Relaxed structures: F-43m InAs(110) on R-3m CuAlO2(01-12)

2 cells of InAs(110) on 3 of CuAlO2(01-12), with [001] along [01-1-1]; the film is strained by −1.2% and −3.4% in the plane and +2.1% along its normal. The learned potential PET-MAD placed the film on the substrate, for up to three pairs of terminations. DFT then relaxed up to 6 Å on each side of the interface, with the rest of the substrate held and the rest of the film rigid, and the same atoms of each slab alone.

The strained slab of F-43m InAs(110) alone (22 As and 22 In atoms), relaxed in r2SCAN+rVV10:
44
Lattice="0 5.8806 0 -8.5029 0 0 0 0 35.84" pbc="T T F"
As -6.389 1.284 6.648
As -2.137 1.286 6.647
In -4.262 5.876 7.393
In -0.013 5.876 7.393
In -6.387 2.473 9.021
In -2.136 2.474 9.02
As -4.262 3.992 9.175
As -0.01 3.992 9.176
As -6.389 1.093 11.293
As -2.138 1.094 11.292
In -4.264 5.459 11.361
In -0.012 5.459 11.361
In -6.391 2.491 13.523
In -2.14 2.491 13.523
As -4.265 3.997 13.523
As -0.014 3.997 13.523
As -6.391 1.056 15.722
As -2.14 1.056 15.722
In -4.265 5.431 15.721
In -0.014 5.431 15.721
In -6.391 2.491 17.92
In -2.14 2.491 17.92
As -4.265 3.997 17.92
As -0.014 3.997 17.92
As -6.391 1.056 20.119
As -2.14 1.056 20.119
In -4.265 5.431 20.118
In -0.014 5.431 20.118
In -6.391 2.491 22.317
In -2.14 2.491 22.317
As -4.265 3.997 22.317
As -0.014 3.997 22.317
As -6.389 1.089 24.54
As -2.138 1.089 24.54
In -4.264 5.457 24.477
In -0.013 5.457 24.477
As -4.259 3.99 26.667
As -0.008 3.99 26.667
In -6.385 2.479 26.799
In -2.134 2.479 26.799
In -4.268 5.874 28.444
In -0.017 5.874 28.444
As -6.391 1.292 29.18
As -2.14 1.292 29.18
